Relaxed structures from a DFT study of aniline adsorbed on amorphous InGaZnO4 with 6.9 OH per nm²

They can include metastable forms and reference structures, such as a clean host or a free molecule. Learned potentials proposed many of the starting structures, and made any amorphous part.

A slab (C6Ga12H21In12NO55Zn12), relaxed in r2SCAN+rVV10 with the first 49 atoms held:
119
Lattice="10.829 0 0 0.3179 10.7511 0 0 0 33" pbc="T T F"
H 6.159 1.301 5.038
H 9.985 6.903 5
O 6.706 1.677 5.732
H 1.831 8.44 5.737
O 10.09 6.826 5.95
H 6.772 5.285 6.134
O 8.868 9.608 6.05
O 2.513 8.651 6.381
H 3.297 10.146 6.561
Zn 3.717 7.121 6.902
Zn 6.086 3.032 7.03
O 6.423 4.947 6.963
O 2.601 5.678 7.016
In 7.698 0.346 7.124
Zn 0.766 6.134 7.088
Ga 9.493 8.29 7.071
O 3.888 10.652 7.162
O 5.386 7.717 7.442
O 4.489 2.702 8.114
O 0.259 7.92 8.051
O 1.716 3.176 8.243
Zn 1.709 9.127 8.236
Ga 4.83 9.322 8.173
O 7.258 2.042 8.269
In 2.622 1.39 8.402
H 9.552 5.044 8.396
O 10.501 5.272 8.447
O 8.415 7.617 8.45
O 6.345 10.305 8.376
In 3.377 4.463 8.578
In 6.727 6.307 8.645
O 9.246 10.389 8.787
O 0.994 0.127 8.881
O 3.435 8.629 9.243
In 5.629 1.426 9.6
O 8.09 4.944 9.619
O 4.987 5.459 9.582
Ga 10.218 0.599 9.681
O 9.913 2.411 9.734
Zn 8.079 2.971 9.749
In 10.23 7.105 9.838
In 7.68 9.351 9.783
In 0.573 3.853 9.89
O 3.678 0.929 10.12
O 2.184 5.177 10.183
Zn 4.381 7.154 10.381
O 6.287 7.765 10.385
O 6.467 2.804 10.964
Zn 2.419 8.977 10.968
O 0.582 8.483 10.884
O 6.601 0.086 10.975
O 1.537 2.35 11.103
O 10.377 5.503 11.207
Zn 5.685 4.589 11.294
O 8.789 8.324 11.398
O 9.974 0.341 11.522
Ga 8.671 4.91 11.493
Ga 2.903 1.201 11.859
O 3.312 7.322 11.91
Ga 7.154 7.549 12.09
Ga 10.288 9.333 12.059
O 7.177 5.721 12.212
O 8.856 3.222 12.29
In 2.318 5.428 12.264
O 3.055 10.108 12.323
In 10.75 2.198 12.43
In 6.596 1.328 12.566
O 4.259 4.605 12.651
O 4.463 1.632 12.868
Zn 4.13 8.627 13.12
O 6.026 8.533 13.186
O 1.645 1.348 13.443
O 1.008 4.075 13.491
Ga 4.71 3.226 13.747
O 1.322 6.629 13.793
O 10.857 9.629 13.798
O 7.496 0.116 14.045
O 6.574 2.961 13.998
Zn 1.931 10.299 14.136
Ga 8.421 3.314 14.2
H 1.883 7.295 14.245
O 8.427 7.925 14.198
O 9.187 4.984 14.333
O 9.866 2.108 14.492
Ga 7.139 9.229 14.483
Zn 9.324 0.302 14.699
Ga 0.235 5.364 14.692
O 2.933 8.683 14.719
In 1.453 2.558 15.087
Zn 10.342 8.396 15.16
O 3.603 3.182 15.27
Ga 8.492 6.414 15.251
H 3.322 8.728 15.597
H 3.59 4.019 15.75
O 10.261 6.682 15.888
O 1.453 0.651 15.999
O 1.007 4.328 16.142
O 6.569 9.028 16.207
O 7.036 6.059 16.255
O 9.794 9.931 16.311
H 7.273 2.447 16.381
N 7.843 3.286 16.39
H 7.229 4.103 16.448
H 6.578 6.891 16.444
H 6.058 9.769 16.544
H 0.743 0.435 16.613
H 8.963 9.734 16.761
H 0.517 4.373 16.974
H 9.251 1.182 17.265
C 8.816 3.287 17.43
C 9.495 2.116 17.758
H 8.586 5.378 17.86
C 9.135 4.473 18.089
C 10.503 2.138 18.713
H 0.193 1.218 18.956
C 10.151 4.488 19.039
C 10.847 3.325 19.351
H 10.396 5.421 19.533
H 0.811 3.343 20.088

A slab (C6Ga12H21In12NO55Zn12), relaxed in r2SCAN+rVV10 with the first 49 atoms held:
119
Lattice="10.829 0 0 0.3179 10.7511 0 0 0 33" pbc="T T F"
H 6.159 1.301 5.038
H 9.985 6.903 5
O 6.706 1.677 5.732
H 1.831 8.44 5.737
O 10.09 6.826 5.95
H 6.772 5.285 6.134
O 8.868 9.608 6.05
O 2.513 8.651 6.381
H 3.297 10.146 6.561
Zn 3.717 7.121 6.902
Zn 6.086 3.032 7.03
O 6.423 4.947 6.963
O 2.601 5.678 7.016
In 7.698 0.346 7.124
Zn 0.766 6.134 7.088
Ga 9.493 8.29 7.071
O 3.888 10.652 7.162
O 5.386 7.717 7.442
O 4.489 2.702 8.114
O 0.259 7.92 8.051
O 1.716 3.176 8.243
Zn 1.709 9.127 8.236
Ga 4.83 9.322 8.173
O 7.258 2.042 8.269
In 2.622 1.39 8.402
H 9.552 5.044 8.396
O 10.501 5.272 8.447
O 8.415 7.617 8.45
O 6.345 10.305 8.376
In 3.377 4.463 8.578
In 6.727 6.307 8.645
O 9.246 10.389 8.787
O 0.994 0.127 8.881
O 3.435 8.629 9.243
In 5.629 1.426 9.6
O 8.09 4.944 9.619
O 4.987 5.459 9.582
Ga 10.218 0.599 9.681
O 9.913 2.411 9.734
Zn 8.079 2.971 9.749
In 10.23 7.105 9.838
In 7.68 9.351 9.783
In 0.573 3.853 9.89
O 3.678 0.929 10.12
O 2.184 5.177 10.183
Zn 4.381 7.154 10.381
O 6.287 7.765 10.385
O 6.467 2.804 10.964
Zn 2.419 8.977 10.968
O 0.569 8.501 10.877
O 6.588 0.076 10.964
O 1.54 2.365 11.123
O 10.399 5.537 11.214
Zn 5.665 4.572 11.3
Ga 8.675 4.978 11.437
O 8.771 8.318 11.441
O 9.969 0.342 11.524
Ga 2.899 1.192 11.86
O 3.303 7.317 11.909
Ga 7.119 7.547 12.084
Ga 10.285 9.334 12.079
O 8.912 3.306 12.204
O 7.18 5.718 12.215
In 2.297 5.437 12.28
O 3.054 10.105 12.324
In 10.759 2.182 12.454
In 6.55 1.264 12.585
O 4.244 4.595 12.667
O 4.464 1.644 12.848
Zn 4.109 8.613 13.148
O 6.013 8.485 13.201
O 1.634 1.336 13.454
O 0.995 4.068 13.547
Ga 4.726 3.232 13.764
O 1.294 6.603 13.825
O 10.841 9.608 13.819
O 7.464 0.028 14.017
O 6.598 2.937 14.004
Ga 8.399 3.344 14.012
Zn 1.92 10.301 14.177
H 1.844 7.271 14.285
O 9.739 2.101 14.424
O 8.396 7.929 14.463
O 9.107 4.93 14.564
Ga 7.051 9.189 14.565
Zn 9.269 0.288 14.683
O 2.926 8.697 14.74
Ga 0.203 5.346 14.765
In 1.604 2.586 15.087
Zn 10.302 8.416 15.242
O 3.7 3.086 15.313
Ga 8.486 6.4 15.504
H 3.389 8.789 15.58
H 4.131 2.401 15.9
O 10.304 6.675 15.968
O 1.513 0.708 16.05
O 6.133 9.367 16.125
O 0.91 4.245 16.183
H 7.394 1.092 16.262
O 10.01 10.062 16.332
H 0.706 0.466 16.526
O 7.043 6.411 16.567
H 6.158 8.516 16.584
H 5.185 0.388 16.699
C 7.262 1.877 16.999
H 9.302 2.51 16.958
H 9.345 10.025 17.026
N 4.909 1.309 17.052
H 0.513 4.327 17.053
H 6.918 5.597 17.068
C 8.321 2.686 17.388
C 5.983 2.079 17.524
H 4.151 1.211 17.716
C 8.123 3.714 18.306
C 5.785 3.112 18.444
H 8.945 4.351 18.613
H 4.794 3.288 18.848
C 6.849 3.917 18.831
H 6.68 4.711 19.549

A slab (C6Ga12H21In12NO55Zn12), relaxed in r2SCAN+rVV10 with the first 49 atoms held:
119
Lattice="10.829 0 0 0.3179 10.7511 0 0 0 33" pbc="T T F"
H 6.159 1.301 5.038
H 9.985 6.903 5
O 6.706 1.677 5.732
H 1.831 8.44 5.737
O 10.09 6.826 5.95
H 6.772 5.285 6.134
O 8.868 9.608 6.05
O 2.513 8.651 6.381
H 3.297 10.146 6.561
Zn 3.717 7.121 6.902
Zn 6.086 3.032 7.03
O 6.423 4.947 6.963
O 2.601 5.678 7.016
In 7.698 0.346 7.124
Zn 0.766 6.134 7.088
Ga 9.493 8.29 7.071
O 3.888 10.652 7.162
O 5.386 7.717 7.442
O 4.489 2.702 8.114
O 0.259 7.92 8.051
O 1.716 3.176 8.243
Zn 1.709 9.127 8.236
Ga 4.83 9.322 8.173
O 7.258 2.042 8.269
In 2.622 1.39 8.402
H 9.552 5.044 8.396
O 10.501 5.272 8.447
O 8.415 7.617 8.45
O 6.345 10.305 8.376
In 3.377 4.463 8.578
In 6.727 6.307 8.645
O 9.246 10.389 8.787
O 0.994 0.127 8.881
O 3.435 8.629 9.243
In 5.629 1.426 9.6
O 8.09 4.944 9.619
O 4.987 5.459 9.582
Ga 10.218 0.599 9.681
O 9.913 2.411 9.734
Zn 8.079 2.971 9.749
In 10.23 7.105 9.838
In 7.68 9.351 9.783
In 0.573 3.853 9.89
O 3.678 0.929 10.12
O 2.184 5.177 10.183
Zn 4.381 7.154 10.381
O 6.287 7.765 10.385
O 6.467 2.804 10.964
Zn 2.419 8.977 10.968
O 0.581 8.479 10.89
O 6.604 0.087 10.979
O 1.536 2.355 11.106
O 10.383 5.506 11.211
Zn 5.694 4.589 11.284
O 8.789 8.317 11.412
O 9.965 0.332 11.518
Ga 8.676 4.913 11.498
Ga 2.905 1.195 11.858
O 3.312 7.322 11.908
Ga 7.145 7.546 12.068
Ga 10.293 9.328 12.075
O 7.177 5.722 12.207
O 8.858 3.225 12.288
In 2.331 5.428 12.265
O 3.074 10.103 12.316
In 10.741 2.178 12.424
In 6.606 1.318 12.58
O 4.269 4.609 12.643
O 4.467 1.632 12.874
Zn 4.143 8.62 13.124
O 6.043 8.511 13.174
O 1.648 1.336 13.427
O 1.005 4.069 13.508
Ga 4.727 3.23 13.729
O 10.883 9.623 13.8
O 1.42 6.57 13.874
O 6.582 2.969 13.992
O 7.495 0.101 14.072
Ga 8.422 3.327 14.198
Zn 1.966 10.295 14.152
O 9.163 5.036 14.287
H 1.942 7.277 14.311
O 8.46 8.009 14.328
O 9.87 2.108 14.471
Ga 7.081 9.235 14.518
Zn 9.315 0.306 14.72
Ga 0.206 5.354 14.677
O 2.983 8.694 14.74
In 1.474 2.55 15.063
Zn 10.379 8.422 15.211
O 3.599 3.26 15.26
Ga 8.517 6.452 15.286
H 3.485 8.812 15.555
H 3.606 4.14 15.655
O 10.304 6.676 15.897
O 1.529 0.679 16.023
O 6.151 8.979 16.062
O 0.624 4.147 16.183
O 7.1 6.058 16.326
O 10.099 10.028 16.325
N 8.157 3.448 16.384
H 0.73 0.396 16.491
H 5.651 2.578 16.52
H 7.547 4.268 16.501
H 6.59 6.868 16.481
H 9.102 3.709 16.66
H 6.282 9.694 16.693
H 0.933 4.572 16.987
H 9.452 10.014 17.037
C 6.336 2.019 17.145
C 7.688 2.355 17.165
H 4.816 0.723 17.904
C 5.873 0.967 17.923
C 8.571 1.626 17.957
H 9.624 1.889 17.968
C 6.752 0.235 18.719
C 8.101 0.571 18.733
H 6.705 10.169 19.329
H 8.794 0.021 19.359

A slab (C6Ga12H21In12NO55Zn12), relaxed in r2SCAN+rVV10 with the first 49 atoms held:
119
Lattice="10.829 0 0 0.3179 10.7511 0 0 0 33" pbc="T T F"
H 6.159 1.301 5.038
H 9.985 6.903 5
O 6.706 1.677 5.732
H 1.831 8.44 5.737
O 10.09 6.826 5.95
H 6.772 5.285 6.134
O 8.868 9.608 6.05
O 2.513 8.651 6.381
H 3.297 10.146 6.561
Zn 3.717 7.121 6.902
Zn 6.086 3.032 7.03
O 6.423 4.947 6.963
O 2.601 5.678 7.016
In 7.698 0.346 7.124
Zn 0.766 6.134 7.088
Ga 9.493 8.29 7.071
O 3.888 10.652 7.162
O 5.386 7.717 7.442
O 4.489 2.702 8.114
O 0.259 7.92 8.051
O 1.716 3.176 8.243
Zn 1.709 9.127 8.236
Ga 4.83 9.322 8.173
O 7.258 2.042 8.269
In 2.622 1.39 8.402
H 9.552 5.044 8.396
O 10.501 5.272 8.447
O 8.415 7.617 8.45
O 6.345 10.305 8.376
In 3.377 4.463 8.578
In 6.727 6.307 8.645
O 9.246 10.389 8.787
O 0.994 0.127 8.881
O 3.435 8.629 9.243
In 5.629 1.426 9.6
O 8.09 4.944 9.619
O 4.987 5.459 9.582
Ga 10.218 0.599 9.681
O 9.913 2.411 9.734
Zn 8.079 2.971 9.749
In 10.23 7.105 9.838
In 7.68 9.351 9.783
In 0.573 3.853 9.89
O 3.678 0.929 10.12
O 2.184 5.177 10.183
Zn 4.381 7.154 10.381
O 6.287 7.765 10.385
O 6.467 2.804 10.964
Zn 2.419 8.977 10.968
O 0.573 8.479 10.938
O 6.598 0.102 10.952
O 1.54 2.38 11.23
O 10.404 5.521 11.21
Zn 5.69 4.599 11.274
Ga 8.678 4.969 11.435
O 8.79 8.322 11.359
O 10.034 0.328 11.543
Ga 2.917 1.245 11.843
O 3.278 7.339 11.89
Ga 10.242 9.315 12.117
O 8.905 3.282 12.196
O 7.163 5.698 12.182
Ga 7.169 7.55 12.161
In 2.292 5.437 12.263
O 2.986 10.18 12.293
In 10.748 2.164 12.544
In 6.516 1.315 12.56
O 4.25 4.641 12.623
O 4.413 1.698 12.904
Zn 4.067 8.628 13.115
O 5.921 8.654 13.051
O 0.958 4.088 13.551
O 1.564 1.331 13.704
Ga 4.732 3.309 13.756
O 1.327 6.61 13.783
O 7.435 0.092 13.942
O 10.737 9.618 13.898
Zn 1.792 10.212 13.895
O 6.574 2.981 14.011
Ga 8.372 3.381 13.996
O 8.162 7.809 13.955
H 1.835 7.329 14.213
Ga 7.049 9.231 14.384
O 9.673 2.135 14.489
O 9.105 4.971 14.482
Ga 10.984 5.441 14.689
O 2.847 8.733 14.659
Zn 9.145 0.358 14.818
In 1.543 2.732 15.188
Ga 8.421 6.519 15.248
O 3.66 3.358 15.291
Zn 10.6 8.637 15.623
H 3.209 8.755 15.552
H 3.774 4.165 15.807
O 10.188 6.82 15.796
O 6.552 9.122 16.137
O 0.907 4.504 16.213
O 7.059 6.242 16.379
H 5.945 9.819 16.405
O 9.326 9.978 16.375
H 6.6 7.083 16.517
H 8.405 9.727 16.552
O 1.394 1.366 16.727
H 0.284 4.476 16.946
H 1.28 10.38 16.959
N 1.05 9.379 17.124
H 1.244 6.755 17.384
H 1.17 1.787 17.562
C 2.196 8.662 17.606
C 2.148 7.273 17.686
H 0.305 9.386 17.817
C 3.364 9.343 17.948
H 3.384 10.426 17.874
C 3.267 6.569 18.11
H 3.225 5.487 18.162
C 4.476 8.626 18.38
C 4.436 7.24 18.456
H 5.382 9.154 18.654
H 5.314 6.687 18.765
